Relaxed structures: Pm-3n Nb3Pt(110) on Fm-3m VN(100)

2 cells of Nb3Pt(110) on 9 of VN(100), with [1-1-1] along [011]; the film is strained by +3.2% and −2.7% in the plane and +0.1% along its normal. The learned potential PET-MAD placed the film on the substrate, for up to three pairs of terminations. DFT then relaxed up to 6 Å on each side of the interface, with the rest of the substrate held and the rest of the film rigid, and the same atoms of each slab alone.

The interface (54 N, 48 Nb, 16 Pt and 54 V atoms), relaxed in r2SCAN+rVV10:
172
Lattice="-8.6962 0 0 -2.8987 -8.6962 0 0 0 40.32" pbc="T T F"
N -11.59 -8.693 7.427
N -8.692 -8.693 7.427
N -5.793 -8.693 7.427
N -8.692 -5.794 7.427
N -5.793 -5.794 7.427
N -2.894 -5.794 7.427
N -8.692 -2.896 7.427
N -5.793 -2.896 7.427
N -2.894 -2.896 7.427
V -10.145 -7.246 7.675
V -7.246 -7.246 7.675
V -4.348 -7.246 7.675
V -7.246 -4.347 7.675
V -4.348 -4.347 7.675
V -1.449 -4.347 7.675
V -7.246 -1.448 7.675
V -4.348 -1.448 7.675
V -1.449 -1.448 7.675
V -8.694 -5.801 9.477
V -5.795 -5.801 9.477
V -2.897 -5.801 9.477
V -8.694 -2.903 9.477
V -5.795 -2.903 9.477
V -2.897 -2.903 9.477
V -8.694 -0.004 9.477
V -5.795 -0.004 9.477
V -2.897 -0.004 9.477
N -10.142 -7.249 9.588
N -7.243 -7.249 9.588
N -4.344 -7.249 9.588
N -10.142 -4.351 9.588
N -7.243 -4.351 9.588
N -4.344 -4.351 9.588
N -7.243 -1.452 9.588
N -4.344 -1.452 9.588
N -1.445 -1.452 9.588
V -10.146 -7.247 11.623
V -7.247 -7.247 11.623
V -4.348 -7.247 11.623
N -8.696 -5.798 11.623
N -5.798 -5.798 11.623
N -2.899 -5.798 11.623
V -7.247 -4.348 11.623
V -4.348 -4.348 11.623
V -1.449 -4.348 11.623
N -8.696 -2.899 11.623
N -5.798 -2.899 11.623
N -2.899 -2.899 11.623
V -7.247 -1.449 11.623
V -4.348 -1.449 11.623
V -1.449 -1.449 11.623
N -5.798 0 11.623
N -2.899 0 11.623
N 0 0 11.623
V -5.555 -8.658 13.553
V -2.975 -8.667 13.586
V -2.886 -5.861 13.579
V -8.652 -5.739 13.586
V -5.935 -5.692 13.604
V -8.754 -3.074 13.584
V -3.004 -2.869 13.588
V -5.698 -2.754 13.566
N -7.29 -1.465 13.646
V -5.763 -0.126 13.629
N -10.113 -7.253 13.689
N -7.235 -7.248 13.658
N -4.345 -7.153 13.716
N -1.521 -4.376 13.73
N -7.225 -4.266 13.68
N -4.361 -4.334 13.707
N -1.416 -1.518 13.684
N -4.255 -1.365 13.709
N -11.577 -8.68 15.64
N -5.765 -8.687 15.619
N -8.748 -8.672 15.676
V -7.24 -7.34 15.733
N -8.689 -5.784 15.719
N -5.833 -5.794 15.658
N -8.718 -2.862 15.701
N -5.753 -2.912 15.681
V -7.177 -1.499 15.698
V -10.2 -7.155 15.798
V -4.331 -7.217 15.848
N -2.897 -5.748 15.775
V -4.33 -4.379 15.835
V -7.299 -4.284 15.78
N -2.918 -2.883 15.777
V -4.36 -1.388 15.822
V -1.462 -1.428 15.774
V -1.446 -4.313 15.92
V -11.555 -8.598 17.58
V -8.693 -8.601 17.631
V -5.672 -5.655 17.611
V -3 -0.027 17.573
V -8.654 -5.997 17.667
N -7.295 -4.334 17.732
V -5.741 -2.97 17.662
V -8.911 -2.869 17.67
N -7.265 -1.47 17.67
N -7.151 -7.23 17.818
V -3.079 -5.873 17.753
V -2.735 -2.832 17.751
N -1.448 -1.316 17.843
N -10.178 -7.218 17.941
N -4.386 -1.44 17.894
N -4.446 -7.311 18.033
N -10.158 -4.445 17.974
N -4.258 -4.267 17.973
Nb -6.107 -6.974 19.737
Nb -7.279 -4.425 19.726
Nb -7.353 -1.482 19.675
Nb -1.402 -0.378 19.789
Nb -4.504 -1.233 19.946
Nb -10.132 -7.553 20.031
Nb -10.212 -4.718 20.046
Nb -4.422 -4.159 20.059
Pt -3.67 -6.728 21.314
Pt -2.2 -2.422 21.326
Pt -8.116 -6.537 21.485
Pt -6.417 -2.681 21.712
Nb -5.935 -8.411 22.183
Nb -8.618 -0.679 22.23
Nb -5.755 -5.205 22.291
Nb -8.815 -3.941 22.267
Nb -5.833 -0.213 22.978
Nb -2.955 -4.613 23.084
Nb -4.257 -2.357 23.127
Nb -10.234 -6.753 23.166
Nb -4.4 -7.329 24.041
Nb -1.478 -1.827 24.044
Nb -7.28 -6.221 24.096
Nb -7.341 -2.947 24.152
Pt -9.465 -4.577 24.971
Pt -5.112 -4.573 24.968
Pt -8.011 -0.225 24.968
Pt -3.667 -0.229 24.971
Nb -8.737 -7.286 25.876
Nb -2.937 -6.206 25.885
Nb -2.939 -2.938 25.876
Nb -5.836 -1.858 25.885
Nb -5.845 -6.748 26.788
Nb -7.29 -4.571 26.805
Nb -8.744 -2.4 26.788
Nb -1.493 -0.223 26.805
Nb -10.182 -8.382 27.706
Nb -10.191 -5.113 27.718
Nb -4.385 -4.034 27.706
Nb -4.394 -0.765 27.718
Pt -3.667 -6.765 28.602
Pt -8.009 -6.729 28.601
Pt -6.565 -2.417 28.602
Pt -2.211 -2.381 28.601
Nb -5.797 -8.335 29.544
Nb -5.877 -5.155 29.538
Nb -8.696 -3.987 29.544
Nb -8.776 -0.807 29.538
Nb -2.938 -4.576 30.348
Nb -5.837 -0.228 30.348
Nb -10.185 -6.753 30.41
Nb -4.388 -2.404 30.41
Nb -4.328 -7.322 31.396
Nb -7.343 -6.175 31.386
Nb -7.227 -2.973 31.396
Nb -1.546 -1.827 31.386
Pt -5.03 -4.65 32.131
Pt -9.529 -4.522 32.133
Pt -7.929 -0.302 32.131
Pt -3.731 -0.174 32.133
Nb -8.871 -7.31 32.99
Nb -2.77 -6.227 32.999
Nb -3.074 -2.962 32.99
Nb -5.669 -1.879 32.999

The strained slab of Pm-3n Nb3Pt(110) alone (48 Nb and 16 Pt atoms), relaxed in r2SCAN+rVV10:
64
Lattice="-8.6962 0 0 -2.8987 -8.6962 0 0 0 26.88" pbc="T T F"
Nb -5.857 -6.736 6.696
Nb -8.756 -2.388 6.696
Nb -7.314 -4.565 6.935
Nb -1.517 -0.217 6.935
Nb -10.241 -8.298 7.53
Nb -10.183 -5.166 7.53
Nb -4.443 -3.95 7.53
Nb -4.386 -0.818 7.53
Pt -8.045 -6.859 8.241
Pt -3.678 -6.616 8.244
Pt -2.248 -2.51 8.241
Pt -6.577 -2.268 8.244
Nb -5.859 -8.401 9.3
Nb -5.863 -5.071 9.299
Nb -8.758 -4.053 9.3
Nb -8.762 -0.723 9.299
Nb -10.208 -6.737 10.215
Nb -2.963 -4.565 10.19
Nb -4.41 -2.389 10.215
Nb -5.861 -0.217 10.19
Nb -4.392 -7.267 11.082
Nb -7.328 -6.206 11.076
Nb -7.291 -2.919 11.081
Nb -1.531 -1.858 11.076
Pt -9.487 -4.566 12.025
Pt -5.135 -4.562 12.023
Pt -8.033 -0.214 12.023
Pt -3.689 -0.218 12.025
Nb -8.759 -7.275 12.93
Nb -2.96 -6.195 12.939
Nb -2.961 -2.927 12.93
Nb -5.858 -1.847 12.939
Nb -5.868 -6.737 13.843
Nb -8.766 -2.389 13.843
Nb -7.312 -4.56 13.859
Nb -1.515 -0.212 13.859
Nb -10.205 -8.371 14.76
Nb -10.213 -5.102 14.773
Nb -4.407 -4.023 14.76
Nb -4.416 -0.754 14.773
Pt -3.689 -6.754 15.656
Pt -8.031 -6.718 15.655
Pt -6.588 -2.406 15.656
Pt -2.233 -2.37 15.655
Nb -5.819 -8.324 16.598
Nb -5.899 -5.144 16.592
Nb -8.718 -3.976 16.598
Nb -8.798 -0.796 16.592
Nb -2.96 -4.565 17.402
Nb -5.859 -0.217 17.402
Nb -10.208 -6.741 17.464
Nb -4.41 -2.393 17.464
Nb -7.365 -6.164 18.441
Nb -1.568 -1.816 18.441
Nb -4.35 -7.31 18.45
Nb -7.249 -2.962 18.45
Pt -5.053 -4.639 19.185
Pt -9.551 -4.511 19.187
Pt -7.951 -0.291 19.185
Pt -3.754 -0.163 19.187
Nb -8.893 -7.298 20.044
Nb -3.096 -2.95 20.044
Nb -2.792 -6.215 20.053
Nb -5.691 -1.867 20.053

The interface (54 N, 48 Nb, 16 Pt and 54 V atoms), relaxed in r2SCAN+rVV10:
172
Lattice="-8.6962 0 0 -2.8987 -8.6962 0 0 0 40.32" pbc="T T F"
N -11.59 -8.693 7.38
N -8.692 -8.693 7.38
N -5.793 -8.693 7.38
N -8.692 -5.794 7.38
N -5.793 -5.794 7.38
N -2.894 -5.794 7.38
N -8.692 -2.896 7.38
N -5.793 -2.896 7.38
N -2.894 -2.896 7.38
V -10.145 -7.246 7.629
V -7.246 -7.246 7.629
V -4.348 -7.246 7.629
V -7.246 -4.347 7.629
V -4.348 -4.347 7.629
V -1.449 -4.347 7.629
V -7.246 -1.448 7.629
V -4.348 -1.448 7.629
V -1.449 -1.448 7.629
V -8.694 -5.801 9.43
V -5.795 -5.801 9.43
V -2.897 -5.801 9.43
V -8.694 -2.903 9.43
V -5.795 -2.903 9.43
V -2.897 -2.903 9.43
V -8.694 -0.004 9.43
V -5.795 -0.004 9.43
V -2.897 -0.004 9.43
N -10.142 -7.249 9.541
N -7.243 -7.249 9.541
N -4.344 -7.249 9.541
N -10.142 -4.351 9.541
N -7.243 -4.351 9.541
N -4.344 -4.351 9.541
N -7.243 -1.452 9.541
N -4.344 -1.452 9.541
N -1.445 -1.452 9.541
V -10.146 -7.247 11.576
V -7.247 -7.247 11.576
V -4.348 -7.247 11.576
N -8.696 -5.798 11.576
N -5.798 -5.798 11.576
N -2.899 -5.798 11.576
V -7.247 -4.348 11.576
V -4.348 -4.348 11.576
V -1.449 -4.348 11.576
N -8.696 -2.899 11.576
N -5.798 -2.899 11.576
N -2.899 -2.899 11.576
V -7.247 -1.449 11.576
V -4.348 -1.449 11.576
V -1.449 -1.449 11.576
N -5.798 0 11.576
N -2.899 0 11.576
N 0 0 11.576
V -5.997 -8.694 13.54
V -8.894 -5.792 13.545
V -2.787 -5.796 13.544
V -5.811 -5.598 13.534
V -5.797 -3.076 13.541
V -2.827 -2.99 13.535
V -8.696 -2.688 13.533
V -8.701 -0.156 13.545
N -10.156 -7.335 13.627
N -4.35 -7.242 13.572
N -7.253 -7.127 13.588
N -4.269 -4.365 13.635
N -7.359 -4.332 13.611
N -4.338 -1.578 13.634
N -7.139 -1.452 13.631
N -1.542 -1.426 13.631
V -5.579 -0.031 13.554
N -10.094 -4.29 13.661
V -7.233 -7.262 15.607
V -4.327 -7.232 15.635
N -8.704 -5.807 15.643
N -5.785 -5.804 15.613
N -2.864 -5.769 15.606
N -8.692 -0.022 15.626
N -5.812 -0.004 15.603
N -2.874 -0.008 15.621
V -10.161 -7.256 15.746
V -7.21 -4.354 15.659
N -8.675 -2.902 15.66
N -5.78 -2.903 15.67
N -2.89 -2.917 15.703
V -7.24 -1.487 15.734
V -1.457 -1.493 15.73
V -4.341 -1.42 15.722
V -4.346 -4.355 15.765
V -10.089 -4.306 15.826
V -8.521 -8.547 17.548
V -3.03 -6.006 17.534
V -3.078 -8.685 17.563
V -5.699 -8.646 17.571
V -5.864 -5.888 17.567
V -8.499 -5.791 17.583
V -8.748 -2.882 17.635
N -7.176 -7.249 17.729
N -4.351 -4.37 17.702
V -6.012 -2.939 17.663
V -2.65 -2.914 17.695
N -4.317 -1.458 17.684
N -4.422 -7.256 17.786
N -10.129 -4.489 17.835
N -7.253 -4.35 17.753
N -7.258 -1.361 17.769
N -1.453 -1.43 17.811
N -10.144 -7.281 17.938
Nb -10.25 -5.65 19.63
Nb -7.124 -0.259 19.601
Nb -4.312 -4.404 19.7
Nb -4.378 -1.456 19.691
Pt -7.995 -7.287 20.662
Pt -3.591 -7.301 20.675
Pt -2.168 -2.958 20.702
Pt -6.51 -2.921 20.701
Nb -5.792 -5.676 21.417
Nb -8.662 -4.551 21.393
Nb -8.711 -1.336 21.388
Nb -2.89 -0.21 21.424
Nb -10.138 -7.289 22.355
Nb -2.878 -5.119 22.385
Nb -5.801 -0.762 22.384
Nb -4.339 -2.941 22.464
Nb -7.212 -6.721 23.243
Nb -4.364 -7.862 23.254
Nb -7.289 -3.497 23.296
Nb -1.39 -2.384 23.294
Pt -5.085 -5.151 24.172
Pt -9.407 -5.144 24.165
Pt -7.965 -0.74 24.165
Pt -3.595 -0.736 24.176
Nb -8.687 -7.83 25.089
Nb -2.888 -6.75 25.098
Nb -2.89 -3.482 25.089
Nb -5.787 -2.402 25.098
Nb -5.796 -7.292 26.002
Nb -7.241 -5.115 26.018
Nb -8.694 -2.944 26.002
Nb -1.443 -0.767 26.018
Nb -10.142 -5.657 26.932
Nb -4.335 -4.578 26.92
Nb -4.344 -1.309 26.932
Nb -7.234 -0.23 26.92
Pt -7.962 -7.291 27.833
Pt -3.618 -7.295 27.836
Pt -6.516 -2.947 27.836
Pt -2.164 -2.943 27.833
Nb -5.781 -5.649 28.759
Nb -8.693 -4.58 28.763
Nb -8.68 -1.301 28.759
Nb -2.896 -0.232 28.763
Nb -10.136 -7.294 29.646
Nb -2.895 -5.122 29.617
Nb -4.338 -2.946 29.646
Nb -5.793 -0.774 29.617
Nb -7.259 -6.773 30.549
Nb -1.462 -2.425 30.549
Nb -4.312 -7.815 30.554
Nb -7.211 -3.467 30.554
Pt -9.486 -5.16 31.512
Pt -4.988 -5.076 31.522
Pt -3.688 -0.812 31.512
Pt -7.887 -0.727 31.522
Nb -8.711 -7.842 32.315
Nb -2.862 -6.736 32.322
Nb -2.914 -3.494 32.315
Nb -5.761 -2.388 32.322
Nb -5.792 -7.291 33.03
Nb -7.246 -5.116 33.018
Nb -8.691 -2.943 33.03
Nb -1.449 -0.768 33.018

The strained slab of Pm-3n Nb3Pt(110) alone (48 Nb and 16 Pt atoms), relaxed in r2SCAN+rVV10:
64
Lattice="-8.6962 0 0 -2.8987 -8.6962 0 0 0 26.88" pbc="T T F"
Nb -10.351 -5.35 6.764
Nb -4.094 -4.88 6.763
Nb -4.468 -1.511 6.901
Nb -7.077 -0.028 6.897
Pt -3.494 -7.376 7.717
Pt -2.254 -2.855 7.717
Pt -7.981 -7.26 7.757
Pt -6.468 -2.973 7.757
Nb -8.647 -1.393 8.409
Nb -2.898 -0.14 8.411
Nb -5.763 -5.62 8.496
Nb -8.681 -4.61 8.499
Nb -2.874 -5.117 9.436
Nb -5.773 -0.768 9.447
Nb -10.116 -7.289 9.483
Nb -4.329 -2.944 9.483
Nb -4.36 -7.838 10.313
Nb -1.387 -2.39 10.308
Nb -7.191 -6.736 10.366
Nb -7.251 -3.494 10.371
Pt -7.976 -0.767 11.217
Pt -3.57 -0.769 11.217
Pt -9.388 -5.112 11.257
Pt -5.057 -5.12 11.257
Nb -8.671 -7.829 12.149
Nb -2.874 -3.481 12.149
Nb -2.872 -6.748 12.158
Nb -5.771 -2.4 12.158
Nb -5.78 -7.291 13.062
Nb -7.225 -5.114 13.078
Nb -8.679 -2.943 13.062
Nb -1.428 -0.766 13.078
Nb -10.126 -5.655 13.992
Nb -4.32 -4.577 13.98
Nb -4.329 -1.307 13.992
Nb -7.219 -0.229 13.98
Pt -7.946 -7.29 14.893
Pt -3.602 -7.294 14.896
Pt -6.501 -2.946 14.896
Pt -2.148 -2.942 14.893
Nb -5.766 -5.648 15.819
Nb -8.678 -4.579 15.823
Nb -8.665 -1.3 15.819
Nb -2.88 -0.231 15.823
Nb -10.12 -7.293 16.706
Nb -2.879 -5.121 16.678
Nb -4.323 -2.944 16.706
Nb -5.778 -0.773 16.678
Nb -4.297 -7.814 17.614
Nb -7.243 -6.772 17.609
Nb -7.195 -3.466 17.614
Nb -1.446 -2.424 17.609
Pt -9.47 -5.159 18.573
Pt -4.973 -5.074 18.582
Pt -3.673 -0.811 18.573
Pt -7.871 -0.726 18.582
Nb -8.695 -7.841 19.376
Nb -2.846 -6.735 19.382
Nb -2.898 -3.493 19.376
Nb -5.745 -2.387 19.382
Nb -5.777 -7.29 20.09
Nb -7.231 -5.115 20.078
Nb -8.675 -2.942 20.09
Nb -1.433 -0.767 20.078

The interface (54 N, 48 Nb, 16 Pt and 54 V atoms), relaxed in r2SCAN+rVV10:
172
Lattice="-8.6962 0 0 -2.8987 -8.6962 0 0 0 40.32" pbc="T T F"
N -11.59 -8.693 7.439
N -8.692 -8.693 7.439
N -5.793 -8.693 7.439
N -8.692 -5.794 7.439
N -5.793 -5.794 7.439
N -2.894 -5.794 7.439
N -8.692 -2.896 7.439
N -5.793 -2.896 7.439
N -2.894 -2.896 7.439
V -10.145 -7.246 7.688
V -7.246 -7.246 7.688
V -4.348 -7.246 7.688
V -7.246 -4.347 7.688
V -4.348 -4.347 7.688
V -1.449 -4.347 7.688
V -7.246 -1.448 7.688
V -4.348 -1.448 7.688
V -1.449 -1.448 7.688
V -8.694 -5.801 9.489
V -5.795 -5.801 9.489
V -2.897 -5.801 9.489
V -8.694 -2.903 9.489
V -5.795 -2.903 9.489
V -2.897 -2.903 9.489
V -8.694 -0.004 9.489
V -5.795 -0.004 9.489
V -2.897 -0.004 9.489
N -10.142 -7.249 9.601
N -7.243 -7.249 9.601
N -4.344 -7.249 9.601
N -10.142 -4.351 9.601
N -7.243 -4.351 9.601
N -4.344 -4.351 9.601
N -7.243 -1.452 9.601
N -4.344 -1.452 9.601
N -1.445 -1.452 9.601
V -10.146 -7.247 11.635
V -7.247 -7.247 11.635
V -4.348 -7.247 11.635
N -8.696 -5.798 11.635
N -5.798 -5.798 11.635
N -2.899 -5.798 11.635
V -7.247 -4.348 11.635
V -4.348 -4.348 11.635
V -1.449 -4.348 11.635
N -8.696 -2.899 11.635
N -5.798 -2.899 11.635
N -2.899 -2.899 11.635
V -7.247 -1.449 11.635
V -4.348 -1.449 11.635
V -1.449 -1.449 11.635
N -5.798 0 11.635
N -2.899 0 11.635
N 0 0 11.635
V -3.112 -8.673 13.611
V -8.679 -8.538 13.577
V -8.668 -5.912 13.622
V -5.92 -5.878 13.591
V -2.89 -5.634 13.641
N -4.466 -4.361 13.615
N -10.04 -4.337 13.646
V -8.511 -2.872 13.599
N -4.338 -1.446 13.631
V -2.686 -0.03 13.586
N -7.191 -7.321 13.73
N -10.212 -7.231 13.663
N -4.352 -7.153 13.723
N -7.249 -4.394 13.704
V -2.919 -3.064 13.677
V -5.931 -2.839 13.658
N -1.439 -1.561 13.708
N -7.247 -1.314 13.652
V -4.225 -4.436 15.57
V -1.524 -4.361 15.65
V -4.416 -1.404 15.641
N -8.702 -8.672 15.714
N -2.895 -8.682 15.675
V -10.07 -7.197 15.745
N -2.896 -5.872 15.727
N -8.642 -5.77 15.68
N -8.701 -2.917 15.71
N -5.759 -2.94 15.676
N -2.903 -2.878 15.67
V -7.225 -1.506 15.655
N -2.887 -0.033 15.706
N -5.81 -5.787 15.75
V -7.224 -4.289 15.846
V -1.389 -1.464 15.828
V -7.202 -7.262 15.889
V -4.407 -7.263 15.88
V -8.759 -5.927 17.612
N -4.321 -4.413 17.626
V -5.697 -2.913 17.613
V -3.067 -2.928 17.602
V -0.18 -0.097 17.625
V -8.835 -8.573 17.699
V -2.692 -5.885 17.71
V -5.886 -5.702 17.716
N -10.151 -4.384 17.721
V -8.632 -2.818 17.7
N -7.219 -1.415 17.718
N -4.369 -1.404 17.668
V -2.737 -0.085 17.667
N -10.214 -7.32 17.81
N -7.22 -7.269 17.944
N -7.267 -4.285 17.927
N -1.488 -1.617 17.944
N -4.358 -7.221 17.956
Pt -4.517 -4.508 19.688
Pt -4.084 -1.234 19.714
Pt -9.581 -4.817 19.809
Pt -7.793 -1.015 19.819
Nb -7.278 -7.116 20.041
Nb -4.292 -7.364 20.067
Nb -7.084 -3.706 20.079
Nb -1.595 -2.15 20.123
Nb -10.134 -7.242 21.206
Nb -2.828 -5.06 21.595
Nb -5.845 -0.729 21.58
Nb -4.343 -2.894 21.74
Nb -5.804 -5.655 22.03
Nb -2.865 -0.134 22.055
Nb -8.598 -4.514 22.188
Nb -8.777 -1.278 22.19
Pt -7.931 -7.149 23.04
Pt -3.64 -7.339 23.053
Pt -6.583 -2.947 23.154
Pt -2.105 -2.843 23.164
Nb -10.123 -5.607 24.004
Nb -4.316 -1.142 24.049
Nb -7.252 -0.184 23.997
Nb -4.371 -4.648 24.051
Nb -7.243 -5.072 24.935
Nb -1.446 -0.724 24.935
Nb -5.789 -7.243 24.952
Nb -8.688 -2.895 24.952
Nb -8.69 -7.784 25.865
Nb -2.884 -6.706 25.853
Nb -2.893 -3.436 25.865
Nb -5.783 -2.357 25.853
Pt -9.409 -5.07 26.767
Pt -5.065 -5.074 26.769
Pt -7.964 -0.726 26.769
Pt -3.612 -0.722 26.767
Nb -4.337 -7.784 27.674
Nb -7.234 -6.703 27.683
Nb -7.236 -3.436 27.674
Nb -1.437 -2.355 27.683
Nb -10.137 -7.248 28.578
Nb -2.89 -5.073 28.587
Nb -4.34 -2.9 28.578
Nb -5.788 -0.725 28.587
Nb -5.793 -5.585 29.539
Nb -8.682 -4.553 29.532
Nb -8.692 -1.237 29.539
Nb -2.885 -0.205 29.532
Pt -7.999 -7.283 30.306
Pt -3.576 -7.207 30.308
Pt -6.475 -2.859 30.308
Pt -2.201 -2.935 30.306
Nb -10.141 -5.619 31.456
Nb -4.327 -4.515 31.456
Nb -4.344 -1.271 31.456
Nb -7.225 -0.167 31.456
Nb -5.789 -7.245 32.098
Nb -7.238 -5.07 32.118
Nb -8.688 -2.896 32.098
Nb -1.44 -0.722 32.118
Nb -8.567 -7.647 32.981
Nb -2.999 -6.823 32.977
Nb -2.77 -3.299 32.981
Nb -5.898 -2.475 32.977

The strained slab of Pm-3n Nb3Pt(110) alone (48 Nb and 16 Pt atoms), relaxed in r2SCAN+rVV10:
64
Lattice="-8.6962 0 0 -2.8987 -8.6962 0 0 0 26.88" pbc="T T F"
Pt -5.152 -5.143 6.844
Pt -9.25 -4.953 6.845
Pt -8.05 -0.795 6.844
Pt -3.453 -0.605 6.845
Nb -4.181 -7.669 7.364
Nb -7.322 -6.774 7.366
Nb -7.08 -3.321 7.364
Nb -1.524 -2.426 7.366
Nb -10.101 -7.221 8.419
Nb -2.855 -5.048 8.358
Nb -4.304 -2.873 8.419
Nb -5.754 -0.699 8.358
Nb -5.829 -5.647 9.285
Nb -8.574 -4.442 9.284
Nb -8.728 -1.299 9.285
Nb -2.776 -0.094 9.284
Pt -7.933 -7.222 10.178
Pt -3.572 -7.218 10.179
Pt -6.471 -2.869 10.179
Pt -2.136 -2.874 10.178
Nb -10.1 -5.555 11.052
Nb -4.302 -4.534 11.054
Nb -4.303 -1.207 11.052
Nb -7.201 -0.185 11.054
Nb -5.752 -7.218 12.001
Nb -7.206 -5.047 11.984
Nb -8.651 -2.87 12.001
Nb -1.409 -0.699 11.984
Nb -8.653 -7.76 12.914
Nb -2.847 -6.681 12.902
Nb -2.856 -3.412 12.914
Nb -5.746 -2.333 12.902
Pt -5.028 -5.05 13.818
Pt -9.372 -5.046 13.815
Pt -7.927 -0.702 13.818
Pt -3.574 -0.698 13.815
Nb -4.3 -7.76 14.723
Nb -7.197 -6.679 14.732
Nb -7.199 -3.411 14.723
Nb -1.399 -2.331 14.732
Nb -10.1 -7.224 15.627
Nb -2.853 -5.049 15.636
Nb -4.302 -2.876 15.627
Nb -5.751 -0.701 15.636
Nb -5.756 -5.561 16.588
Nb -8.645 -4.529 16.581
Nb -8.655 -1.213 16.588
Nb -2.848 -0.181 16.581
Pt -7.962 -7.259 17.354
Pt -3.539 -7.183 17.357
Pt -2.164 -2.911 17.354
Pt -6.438 -2.835 17.357
Nb -10.104 -5.595 18.505
Nb -4.289 -4.491 18.505
Nb -4.307 -1.247 18.505
Nb -7.188 -0.142 18.505
Nb -5.752 -7.22 19.147
Nb -8.651 -2.872 19.147
Nb -7.201 -5.046 19.167
Nb -1.403 -0.698 19.167
Nb -8.53 -7.623 20.03
Nb -2.962 -6.799 20.025
Nb -2.733 -3.275 20.03
Nb -5.861 -2.45 20.025
